Relaxed structures from a DFT study of interstitial O in a stack of amorphous HfO2 between TiN(111) electrodes with 5.2 more O per nm²

They can include metastable forms and reference structures, such as a clean host or a free molecule. Learned potentials proposed many of the starting structures, and made any amorphous part.

A periodic cell (Hf53N45O119Ti60), relaxed in r2SCAN:
277
Lattice="10.79 0 0 0.415 10.782 0 -0.3295 0.1799 26.0816" pbc="T T T"
Ti 8.052 1.71 0.019
Ti 10.875 2.397 0.002
Ti 4.72 8.892 0.015
Ti 7.633 9.68 0.026
Ti 5.901 3.873 0.057
Ti 6.737 6.733 0.052
N 8.478 0.038 1.117
N 0.553 0.737 1.112
N 3.435 1.435 1.116
N 6.352 2.164 1.101
N 9.254 2.917 1.142
N 1.378 3.622 1.077
N 4.254 4.366 1.104
N 7.21 5.047 1.107
N 10.094 5.785 1.115
N 2.225 6.508 1.07
N 5.103 7.223 1.141
N 8.009 7.953 1.112
N 10.92 8.646 1.069
N 3.04 9.399 1.082
N 5.967 10.099 1.127
Ti 6.781 0.514 2.313
Ti 9.682 1.219 2.284
Ti 1.795 1.933 2.289
Ti 4.703 2.655 2.297
Ti 7.602 3.387 2.306
Ti 10.502 4.116 2.295
Ti 2.628 4.829 2.265
Ti 5.507 5.543 2.301
Ti 8.435 6.259 2.301
Ti 0.552 6.986 2.255
Ti 3.461 7.696 2.28
Ti 6.366 8.412 2.311
Ti 9.273 9.139 2.302
Ti 1.392 9.857 2.288
Ti 4.288 10.576 2.288
N 0.134 2.422 3.542
N 3.045 3.133 3.539
N 0.958 5.303 3.535
N 3.871 6.026 3.547
N 9.677 7.46 3.547
N 1.798 8.186 3.533
N 2.217 0.266 3.551
N 5.125 0.98 3.57
N 8.022 1.704 3.567
N 5.951 3.856 3.563
N 8.849 4.579 3.566
N 6.779 6.737 3.57
N 4.707 8.905 3.563
N 7.612 9.608 3.575
N 10.516 10.331 3.55
Ti 8.44 0.038 4.828
Ti 0.552 0.741 4.805
Ti 3.461 1.448 4.835
Ti 6.36 2.173 4.842
Ti 9.265 2.89 4.826
Ti 1.391 3.604 4.787
Ti 4.293 4.331 4.78
Ti 7.205 5.079 4.832
Ti 10.075 5.784 4.8
Ti 2.205 6.507 4.771
Ti 5.119 7.233 4.829
Ti 8.018 7.922 4.847
Ti 10.933 8.655 4.809
Ti 3.057 9.373 4.822
Ti 5.961 10.096 4.852
N 2.624 4.796 5.909
N 6.796 0.503 6.014
N 9.664 1.24 5.997
N 1.812 1.956 5.983
N 4.707 2.645 6.015
N 7.607 3.391 6.027
N 10.508 4.094 6.01
N 5.543 5.552 5.991
N 8.42 6.24 6.022
N 0.539 6.998 5.952
N 3.473 7.711 5.975
N 9.286 9.13 6.004
N 1.372 9.829 6.018
N 6.375 8.405 6.083
N 4.316 10.571 6.051
Ti 1.003 5.334 7.013
Ti 3.833 5.981 7.01
Ti 2.203 0.281 7.091
Ti 0.164 2.377 7.105
Ti 3.068 3.185 7.117
Ti 5.914 3.87 7.146
Ti 9.672 7.425 7.063
Ti 1.843 8.13 7.093
Ti 7.65 9.641 7.145
Ti 10.476 10.386 7.122
Ti 5.198 0.98 7.188
Ti 7.99 1.711 7.174
Ti 8.823 4.588 7.19
Ti 6.778 6.676 7.22
Ti 4.689 8.889 7.197
O 1.402 3.61 8.233
O 3.447 1.455 8.359
O 6.408 2.336 8.431
O 9.278 2.864 8.408
O 4.229 4.433 8.366
O 5 7.138 8.4
O 2.978 9.381 8.419
O 6.111 9.969 8.438
O 0.508 0.74 8.539
O 7.155 4.942 8.502
O 10.202 5.827 8.506
O 10.955 8.666 8.458
O 8.546 0.133 8.64
O 2.203 6.235 8.572
O 8.154 8.036 8.629
Hf 1.443 9.852 9.674
Hf 0.858 4.746 9.773
Hf 3.943 6.111 9.754
Hf 9.528 1.512 9.92
Hf 9.936 7.528 9.872
Hf 6.769 3.669 10.121
Hf 7.104 9.238 10.171
Hf 3.651 1.08 10.252
O 0.017 3.141 10.624
O 5.138 2.372 10.823
O 7.823 2.025 10.89
O 5.22 4.952 10.852
O 5.551 10.576 10.858
O 10.806 6.158 10.985
O 5.896 7.927 11.024
O 2.933 10.318 11.044
O 10.64 0.24 11.085
O 3.229 7.373 11.144
O 0.727 8.534 11.079
O 8.67 8.168 11.207
O 2.626 2.368 11.346
O 2.349 4.939 11.258
O 7.954 5.047 11.367
O 7.815 10.275 11.92
Hf 4.409 8.994 11.979
Hf 6.288 1.207 12.196
Hf 4.109 3.57 12.271
Hf 1.491 6.823 12.272
Hf 6.315 5.874 12.441
Hf 0.975 3.055 12.481
Hf 0.998 10.112 12.818
O 9.804 2.638 13
Hf 9.015 4.584 13.12
O 0.284 4.909 13.052
O 2.534 8.74 13.056
Hf 8.737 8.902 13.154
O 1.271 1.146 13.311
O 5.2 10.399 13.303
O 4.81 4.997 13.514
O 7.475 7.305 13.457
O 10.699 7.971 13.464
O 4.843 2.17 13.582
O 4.874 7.711 13.585
O 9.987 10.541 13.73
O 2.479 3.393 13.948
O 7.058 1.364 14.161
O 2.053 6.485 14.249
Hf 9.133 1.589 14.616
Hf 6.225 3.644 14.561
O 8.364 3.531 14.78
O 9.287 5.843 14.817
O 7.593 9.485 14.834
Hf 3.261 8.211 14.933
Hf 5.388 0.293 15.058
Hf 6.326 7.605 15.14
O 2.096 10.071 15.133
Hf 2.08 1.506 15.211
Hf 0.115 6.858 15.379
Hf 2.889 4.809 15.569
O 6.614 5.667 15.576
O 0.048 1.535 15.737
O 5.035 9.181 15.731
O 4.665 3.939 15.87
O 4.09 6.676 15.936
O 3.848 1.03 16.047
O 10.147 8.699 16.08
O 1.004 5.269 16.365
O 2.198 2.986 16.55
Hf 8.464 4.865 16.473
O 1.749 7.717 16.459
O 8.418 1.193 16.562
Hf 8.575 9.919 16.733
O 6.959 3.433 16.802
Hf 1.169 9.613 16.907
O 7.177 8.239 16.992
O 6.639 10.895 17.099
O 9.792 3.586 17.377
O 9.776 6.31 17.418
O 1.624 0.614 17.626
Hf 5.433 4.893 17.584
O 3.309 5.087 17.693
O 3.336 9.134 17.668
O 10.386 10.553 17.769
Hf 10.549 1.751 17.865
O 7.352 5.651 17.949
Hf 5.373 9.339 17.899
Hf 3.008 7.071 18.105
Hf 7.126 1.924 18.189
Hf 3.16 2.056 18.213
O 5.14 2.855 18.313
Hf 0.397 4.846 18.329
O 5.06 7.139 18.272
Hf 8.289 7.347 18.516
O 8.442 9.498 18.715
O 1.102 8.914 18.911
O 4.111 0.184 18.95
O 1.046 2.952 19.007
O 9.027 1.688 19.289
O 1.56 6.148 19.358
Hf 2.638 10.208 19.51
O 7.282 3.463 19.716
O 5.171 5.092 19.773
O 5.904 8.953 19.843
Hf 10.217 9.788 19.774
O 6.268 1.146 19.861
O 9.815 7.773 19.866
O 9.859 4.824 19.979
O 3.362 7.91 20.046
O 0.517 0.441 20.093
O 3.382 2.908 20.097
O 7.423 6.818 20.203
Hf 5.375 3.113 20.432
Hf 5.3 6.963 20.5
Hf 8.907 3.167 20.84
Hf 1.806 1.947 20.928
Hf 5.532 10.662 20.935
Hf 9.147 6.405 21.257
Hf 1.984 6.78 21.256
O 3.287 10.855 21.432
O -0.068 2.65 21.862
O 3.845 6.247 21.928
O 10.074 10.131 21.928
O 4.985 1.633 21.968
O 0.116 6.827 22.086
O 8.397 4.742 22.198
O 1.755 8.617 22.244
O 7.263 10.306 22.193
O 7.818 2.099 22.331
O 1.732 5.033 22.28
O 5.548 4.057 22.412
O 6.303 6.83 22.398
O 4.988 9.122 22.41
O 8.748 7.849 22.618
O 2.642 2.844 22.66
Hf 3.597 4.623 23.145
Hf 6.915 8.576 23.144
Hf 8.486 0.394 23.162
Hf 10.673 8.483 23.251
Hf 3.245 9.519 23.296
Hf 0.809 3.585 23.42
Hf 5.962 2.248 23.528
Hf 6.932 5.28 23.51
O 8.96 9.475 24.537
O 1.062 9.888 24.59
O 6.594 0.691 24.685
O 4.425 2.897 24.741
O 7.183 3.57 24.739
O 5.132 5.575 24.682
O 3.207 8.004 24.718
O 9.341 1.367 24.768
O 1.345 2.19 24.84
O 10.215 4.262 24.778
O 2.318 4.872 24.766
O 7.996 6.424 24.811
O 0.182 7.231 24.825
O 3.925 10.746 24.767
O 6.102 8.606 24.936
Ti 1.84 0.481 25.993
Ti 0.609 5.521 26.036
Ti 3.567 6.264 26.018
Ti 1.496 8.374 26.033
Ti 10.234 10.516 26.03
Ti 4.726 1.138 26.059
Ti 2.746 3.268 26.079
Ti 8.602 4.747 26.055
Ti 9.304 7.58 26.06

A periodic cell (Hf53N45O119Ti60), relaxed in r2SCAN:
277
Lattice="10.79 0 0 0.415 10.782 0 -0.3295 0.1799 26.0816" pbc="T T T"
Ti 5.041 1.034 0.026
Ti 10.844 2.467 0.015
Ti 2.972 3.179 0.013
Ti 8.863 4.652 0.032
Ti 9.602 7.472 0.016
Ti 1.779 8.259 0.003
Ti 10.525 10.399 0.016
Ti 8.003 1.765 0.064
Ti 5.873 3.933 0.098
Ti 6.677 6.779 0.09
Ti 4.699 8.952 0.086
Ti 7.566 9.742 0.078
N 0.51 0.81 1.136
N 3.389 1.529 1.131
N 1.322 3.708 1.12
N 4.204 4.439 1.111
N 2.174 6.584 1.123
N 10.866 8.71 1.123
N 2.99 9.486 1.118
N 8.428 0.104 1.167
N 6.312 2.24 1.153
N 9.214 2.988 1.172
N 7.16 5.109 1.159
N 10.05 5.858 1.164
N 5.061 7.291 1.202
N 7.961 8.012 1.157
N 5.923 10.182 1.19
Ti 9.639 1.294 2.33
Ti 1.738 2.011 2.321
Ti 4.651 2.734 2.329
Ti 7.549 3.452 2.349
Ti 10.462 4.189 2.34
Ti 2.581 4.908 2.308
Ti 5.461 5.614 2.337
Ti 8.387 6.326 2.344
Ti 0.497 7.059 2.311
Ti 3.41 7.766 2.329
Ti 1.337 9.938 2.332
Ti 4.237 10.659 2.333
Ti 6.735 0.592 2.363
Ti 6.322 8.484 2.368
Ti 9.229 9.211 2.352
N 2.161 0.352 3.588
N 5.067 1.066 3.607
N 7.981 1.784 3.613
N 0.089 2.499 3.59
N 2.988 3.216 3.579
N 5.898 3.928 3.6
N 8.81 4.645 3.607
N 0.913 5.374 3.581
N 3.818 6.1 3.588
N 6.734 6.809 3.607
N 9.632 7.529 3.591
N 1.748 8.26 3.576
N 4.652 8.989 3.602
N 7.563 9.69 3.619
N 10.47 10.41 3.599
Ti 4.243 4.415 4.822
Ti 2.155 6.575 4.816
Ti 8.4 0.123 4.877
Ti 0.496 0.822 4.862
Ti 3.408 1.532 4.873
Ti 6.305 2.258 4.875
Ti 9.223 2.959 4.876
Ti 1.335 3.686 4.856
Ti 7.163 5.149 4.856
Ti 10.035 5.85 4.854
Ti 5.066 7.311 4.862
Ti 7.972 8.009 4.865
Ti 10.892 8.735 4.862
Ti 3.001 9.462 4.863
Ti 5.9 10.179 4.882
N 6.743 0.59 6.045
N 4.653 2.722 6.042
N 2.554 4.887 5.974
N 5.499 5.637 6.002
N 8.38 6.316 6.042
N 0.492 7.064 6.003
N 3.416 7.785 6.028
N 9.237 9.221 6.032
N 9.63 1.305 6.069
N 1.753 2.031 6.064
N 7.559 3.46 6.072
N 10.474 4.171 6.075
N 6.331 8.496 6.093
N 1.315 9.902 6.068
N 4.243 10.67 6.079
Ti 2.139 0.323 7.149
Ti 0.932 5.436 7.143
Ti 3.794 6.035 7.067
Ti 9.618 7.516 7.095
Ti 1.785 8.196 7.149
Ti 5.139 1.054 7.208
Ti 7.959 1.774 7.224
Ti 0.084 2.482 7.182
Ti 3.04 3.293 7.154
Ti 5.833 3.972 7.158
Ti 8.81 4.675 7.227
Ti 6.734 6.764 7.202
Ti 4.648 9.003 7.196
Ti 7.612 9.727 7.18
Ti 10.421 10.433 7.205
O 1.361 3.726 8.318
O 5.042 7.273 8.325
O 3.392 1.543 8.385
O 6.332 2.407 8.412
O 4.202 4.548 8.422
O 7.126 5.048 8.447
O 10.036 5.945 8.441
O 2.863 9.448 8.424
O 9.189 2.899 8.513
O 10.908 8.678 8.531
O 6.037 10.067 8.467
O 2.276 6.362 8.602
O 8.48 0.144 8.678
O 0.411 0.69 8.722
O 8.098 8.146 8.652
Hf 3.992 6.539 9.828
Hf 9.835 7.438 9.882
Hf 1.446 9.828 9.885
Hf 9.57 1.542 10.019
Hf 6.826 3.721 10.013
Hf 1.295 4.532 10.107
Hf 7.06 9.336 10.123
Hf 3.617 1.395 10.275
O -0.004 3.127 10.624
O 5.399 5.25 10.72
O 7.712 1.975 10.757
O 5.12 2.649 10.819
O 0.279 6.138 10.827
O 2.938 7.971 10.845
O 5.633 8.111 10.895
O 3.043 10.569 10.898
O 5.557 10.832 10.897
O 2.5 2.944 11.085
O 8.221 5.004 11.14
O 0.329 8.644 11.141
O 8.359 7.819 11.261
O 0.149 0.558 11.44
O 2.768 5.486 11.358
O 7.839 10.245 11.874
Hf 4.349 9.289 11.967
Hf 6.318 1.319 12.134
Hf 4.171 4.07 12.107
Hf 6.757 6.05 12.143
Hf 1.448 7.12 12.181
Hf 0.806 2.662 12.546
O 9.458 2.45 12.68
O 0.326 4.566 12.878
Hf 9.072 4.423 12.985
O 2.43 8.924 13.014
O 2.266 1.115 13.107
Hf 8.78 8.824 13.094
Hf 1.174 10.528 13.329
O 4.852 2.508 13.372
O 5.215 5.298 13.358
O 5.198 10.645 13.414
O 10.543 7.682 13.453
O 4.74 7.979 13.534
O 7.378 7.398 13.593
O 2.677 3.769 13.702
O 9.975 10.41 13.735
O 6.986 1.401 14.11
O 2.015 6.569 14.173
O 0.303 1.601 14.408
Hf 6.329 3.749 14.377
Hf 9.09 1.487 14.516
Hf 3.271 1.983 14.611
O 8.405 3.431 14.724
O 9.343 5.644 14.784
Hf 3.222 8.212 14.865
O 7.808 9.568 14.893
Hf 6.16 10.801 15.128
Hf 6.143 7.341 15.165
O 2.003 9.902 15.209
Hf 0.087 6.738 15.337
Hf 2.86 4.905 15.48
O 4.648 3.868 15.641
O 6.666 5.467 15.658
O 4.198 6.61 15.717
O 5.125 9.086 15.779
O 4.271 1.034 16.084
O 10.257 8.573 16.107
O 2.398 2.813 16.208
O 0.982 5.066 16.254
Hf 8.525 4.655 16.447
O 8.783 1.014 16.514
O 1.796 7.472 16.527
O 6.97 3.188 16.768
O 7.242 8.073 16.937
Hf 8.719 9.725 16.851
Hf 1.217 9.394 16.987
O 9.828 3.347 17.322
O 6.881 10.75 17.25
O 9.764 6.142 17.364
Hf 5.473 4.691 17.509
O 3.356 5.005 17.551
O 3.389 8.913 17.639
O 1.644 0.446 17.701
Hf 3.181 1.913 17.902
Hf 5.464 9.175 17.901
O 10.467 10.336 17.947
O 7.372 5.336 17.997
Hf 10.569 1.567 18.069
Hf 3.05 6.911 18.167
O 5.13 6.988 18.241
Hf 7.166 1.83 18.264
O 5.074 2.769 18.272
Hf 0.411 4.718 18.261
O 1.218 2.893 18.637
Hf 8.259 7.054 18.563
O 4.485 10.821 18.727
O 8.594 9.131 18.836
O 1.213 8.68 18.972
O 9.045 1.621 19.372
O 1.604 5.974 19.366
Hf 2.784 9.933 19.486
O 6.184 1.053 19.847
O 7.177 3.3 19.807
O 5.036 4.946 19.768
O 9.86 4.636 19.868
O 5.914 8.805 19.871
O 3.284 2.239 20.003
Hf 10.3 9.405 19.958
O 0.772 0.351 20.104
O 3.417 7.8 20.075
O 7.482 6.579 20.305
Hf 5.185 2.96 20.431
Hf 5.379 6.779 20.55
Hf 8.862 3.131 20.903
Hf 5.692 10.493 21.041
Hf 9.483 6.342 21.169
O 0.117 7.845 21.172
O 3.595 10.45 21.204
Hf 1.951 6.791 21.27
Hf 1.804 1.648 21.443
O -0.054 2.629 21.903
O 4.92 1.536 22.039
O 3.698 6.053 21.967
O 10.125 10.195 21.976
O 8.514 4.723 22.187
O 0.583 5.56 22.182
O 7.402 10.184 22.206
O 7.783 2.066 22.389
O 2.507 3.399 22.447
O 5.597 4.027 22.4
O 6.249 6.81 22.454
O 8.893 7.642 22.616
O 1.929 8.372 22.591
O 5.155 9.161 22.601
O 1.811 0.569 22.993
Hf 8.519 0.397 23.238
Hf 7.058 8.487 23.274
Hf 10.746 8.554 23.274
Hf 3.31 9.687 23.301
Hf 0.674 3.879 23.397
Hf 3.794 4.665 23.409
Hf 7.076 5.265 23.457
Hf 5.965 2.248 23.554
O 8.858 9.44 24.511
O 6.581 0.705 24.713
O 4.367 2.961 24.711
O 2.189 5.047 24.655
O 5.176 5.643 24.723
O 0.821 9.887 24.714
O 9.299 1.418 24.827
O 1.304 2.426 24.834
O 7.147 3.619 24.758
O 10.106 4.353 24.828
O 7.92 6.521 24.81
O 0.128 7.252 24.818
O 3.167 8.127 24.874
O 3.979 10.761 24.92
O 6.086 8.644 25.003
Ti 1.802 0.591 26
Ti 0.563 5.609 26.073
Ti 3.509 6.382 26.063

A periodic cell (Hf53N45O118Ti60), relaxed in r2SCAN:
276
Lattice="10.79 0 0 0.415 10.782 0 -0.3295 0.1799 26.0816" pbc="T T T"
Ti 8.034 1.703 0.009
Ti 6.73 6.7 0.035
Ti 4.727 8.888 0.01
Ti 7.635 9.673 0.012
N 8.477 0.028 1.111
N 0.556 0.732 1.107
N 3.457 1.427 1.065
N 6.35 2.15 1.121
N 9.251 2.903 1.134
N 1.37 3.62 1.084
N 4.25 4.348 1.083
N 7.19 5.022 1.093
N 10.092 5.769 1.106
N 2.221 6.501 1.07
N 5.104 7.209 1.136
N 8.005 7.938 1.104
N 10.92 8.637 1.067
N 3.043 9.39 1.077
N 5.979 10.073 1.135
Ti 6.776 0.499 2.324
Ti 9.684 1.208 2.28
Ti 1.803 1.922 2.277
Ti 4.695 2.64 2.283
Ti 7.595 3.37 2.296
Ti 10.506 4.102 2.294
Ti 2.627 4.819 2.265
Ti 5.508 5.515 2.286
Ti 8.445 6.256 2.301
Ti 0.545 6.981 2.252
Ti 3.458 7.682 2.276
Ti 6.37 8.392 2.311
Ti 9.279 9.122 2.299
Ti 1.396 9.851 2.285
Ti 4.282 10.568 2.29
N 2.218 0.257 3.548
N 0.13 2.412 3.541
N 3.044 3.121 3.533
N 0.954 5.294 3.533
N 3.872 6.012 3.541
N 9.675 7.448 3.544
N 1.798 8.176 3.529
N 10.516 10.321 3.547
N 5.123 0.968 3.569
N 8.021 1.693 3.563
N 5.947 3.842 3.555
N 8.844 4.564 3.557
N 6.776 6.722 3.564
N 4.708 8.892 3.56
N 7.613 9.594 3.574
Ti 0.553 0.734 4.795
Ti 3.462 1.438 4.831
Ti 6.357 2.163 4.835
Ti 9.262 2.88 4.825
Ti 1.389 3.592 4.782
Ti 4.29 4.319 4.774
Ti 7.204 5.069 4.822
Ti 10.072 5.772 4.794
Ti 2.205 6.496 4.766
Ti 5.117 7.221 4.823
Ti 8.017 7.911 4.844
Ti 10.932 8.645 4.804
Ti 3.059 9.362 4.816
Ti 8.855 10.81 4.826
Ti 5.959 10.082 4.851
N 2.623 4.785 5.905
N 0.538 6.989 5.949
N 6.794 0.493 6.012
N 9.666 1.229 5.995
N 1.812 1.945 5.979
N 4.706 2.635 6.012
N 7.603 3.381 6.025
N 10.508 4.083 6.005
N 5.543 5.539 5.988
N 8.417 6.227 6.02
N 3.471 7.7 5.971
N 9.285 9.119 6
N 1.371 9.82 6.014
N 4.314 10.56 6.048
N 6.373 8.393 6.08
Ti 1.001 5.325 7.008
Ti 3.832 5.971 7.006
Ti 2.199 0.27 7.09
Ti 0.163 2.366 7.104
Ti 3.066 3.175 7.115
Ti 5.912 3.856 7.144
Ti 9.669 7.415 7.061
Ti 1.844 8.12 7.093
Ti 7.651 9.629 7.144
Ti 10.472 10.376 7.122
Ti 5.196 0.971 7.186
Ti 7.989 1.7 7.174
Ti 8.826 4.575 7.186
Ti 6.776 6.67 7.217
Ti 4.684 8.879 7.195
O 1.399 3.604 8.229
O 3.443 1.446 8.356
O 6.407 2.329 8.429
O 9.277 2.855 8.405
O 4.228 4.425 8.362
O 4.998 7.126 8.397
O 2.975 9.37 8.416
O 6.109 9.959 8.431
O 0.507 0.729 8.536
O 7.156 4.933 8.495
O 10.201 5.819 8.501
O 10.955 8.66 8.455
O 8.543 0.126 8.642
O 2.203 6.231 8.562
O 8.153 8.028 8.624
Hf 1.445 9.847 9.678
Hf 0.855 4.741 9.772
Hf 3.936 6.108 9.758
Hf 9.528 1.509 9.925
Hf 9.935 7.527 9.871
Hf 6.77 3.673 10.126
Hf 7.107 9.243 10.171
Hf 3.654 1.086 10.253
O 0.017 3.137 10.622
O 5.141 2.376 10.826
O 7.824 2.028 10.89
O 5.221 4.956 10.852
O 5.556 10.581 10.851
O 10.806 6.157 10.98
O 5.901 7.933 11.024
O 2.939 10.321 11.037
O 10.642 0.238 11.088
O 3.232 7.377 11.143
O 0.728 8.531 11.077
O 2.353 4.947 11.244
O 8.674 8.177 11.204
O 2.628 2.374 11.346
O 7.953 5.05 11.368
O 7.819 10.282 11.918
Hf 4.414 8.998 11.981
Hf 6.287 1.208 12.2
Hf 4.112 3.573 12.278
Hf 1.489 6.827 12.274
Hf 6.313 5.881 12.445
Hf 0.976 3.058 12.484
Hf 0.998 10.117 12.831
O 9.805 2.648 13.005
O 0.289 4.914 13.043
Hf 9.018 4.594 13.125
O 2.538 8.748 13.055
Hf 8.739 8.91 13.156
O 1.272 1.152 13.313
O 5.212 10.41 13.296
O 4.809 5.004 13.516
O 7.481 7.31 13.455
O 10.7 7.983 13.465
O 4.844 2.178 13.588
O 4.878 7.719 13.586
O 9.986 10.552 13.735
O 2.479 3.401 13.949
O 7.059 1.371 14.162
O 2.049 6.495 14.25
Hf 9.133 1.6 14.624
Hf 6.225 3.655 14.57
O 8.363 3.542 14.783
O 9.294 5.849 14.818
O 7.596 9.491 14.834
Hf 3.259 8.222 14.937
Hf 5.389 0.302 15.062
Hf 6.334 7.619 15.141
O 2.089 10.082 15.132
Hf 2.081 1.516 15.216
Hf 0.115 6.871 15.393
Hf 2.892 4.817 15.578
O 6.618 5.68 15.571
O 0.049 1.548 15.741
O 5.035 9.19 15.727
O 4.669 3.951 15.878
O 4.078 6.686 15.94
O 3.847 1.034 16.045
O 10.146 8.713 16.086
O 1.009 5.283 16.375
Hf 8.465 4.878 16.479
O 1.746 7.733 16.461
O 8.415 1.206 16.564
O 2.202 2.995 16.553
Hf 8.576 9.933 16.74
O 6.961 3.446 16.81
Hf 1.17 9.628 16.917
O 7.178 8.254 16.995
O 6.222 0.125 17.097
O 9.793 3.598 17.382
O 9.777 6.326 17.416
O 1.625 0.628 17.638
Hf 5.436 4.896 17.606
O 3.314 5.092 17.701
O 3.332 9.149 17.662
O 10.387 10.571 17.774
Hf 10.554 1.767 17.87
Hf 5.369 9.355 17.901
O 7.354 5.669 17.951
Hf 3.01 7.081 18.099
Hf 7.127 1.937 18.199
Hf 3.159 2.073 18.232
O 5.144 2.863 18.327
Hf 0.398 4.855 18.343
O 5.059 7.148 18.271
Hf 8.294 7.367 18.519
O 8.442 9.518 18.72
O 1.095 8.937 18.919
O 4.106 0.198 18.954
O 1.057 2.963 19.01
O 9.034 1.688 19.295
O 1.561 6.168 19.353
Hf 2.636 10.216 19.522
O 7.291 3.469 19.722
O 5.175 5.102 19.784
O 5.905 8.967 19.835
Hf 10.212 9.818 19.793
O 6.271 1.152 19.868
O 9.817 7.797 19.873
O 9.863 4.84 19.978
O 3.356 7.939 20.033
O 0.526 0.453 20.122
O 3.393 2.922 20.113
O 7.428 6.835 20.203
Hf 5.389 3.116 20.459
Hf 5.297 6.983 20.495
Hf 8.918 3.159 20.853
Hf 5.534 10.673 20.946
Hf 1.835 1.955 20.959
Hf 1.979 6.806 21.25
Hf 9.154 6.416 21.254
O 3.294 10.862 21.447
O -0.034 2.685 21.855
O 3.847 6.319 21.931
O 4.982 1.632 21.984
O 10.036 10.151 21.952
O 0.115 6.843 22.096
O 8.418 4.749 22.199
O 1.741 8.646 22.237
O 7.243 10.283 22.187
O 7.838 2.115 22.321
O 1.749 5.049 22.255
O 5.534 4.078 22.41
O 6.309 6.808 22.387
O 4.978 9.095 22.394
O 8.74 7.853 22.623
O 2.693 2.873 22.713
Hf 6.897 8.553 23.134
Hf 8.41 0.42 23.185
Hf 3.621 4.691 23.166
Hf 10.655 8.51 23.25
Hf 3.248 9.504 23.292
Hf 0.838 3.618 23.411
Hf 6.944 5.259 23.493
Hf 5.874 2.284 23.593
O 8.992 9.439 24.579
O 1.073 9.89 24.6
O 6.606 0.667 24.685
O 7.193 3.558 24.731
O 5.16 5.637 24.7
O 3.2 7.988 24.722
O 9.33 1.358 24.786
O 1.338 2.191 24.834
O 10.225 4.254 24.785
O 2.293 4.886 24.763
O 7.998 6.41 24.805
O 0.179 7.235 24.828
O 3.934 10.729 24.765
O 6.101 8.597 24.933
Ti 1.839 0.471 25.983
Ti 0.615 5.514 26.033
Ti 3.564 6.26 26.014
Ti 9.301 7.57 26.048
Ti 1.492 8.368 26.03
Ti 10.246 10.505 26.027
Ti 4.792 1.091 26.055
Ti 10.542 2.567 26.075
Ti 2.687 3.284 26.071
Ti 5.53 3.987 26.063
Ti 8.569 4.738 26.053
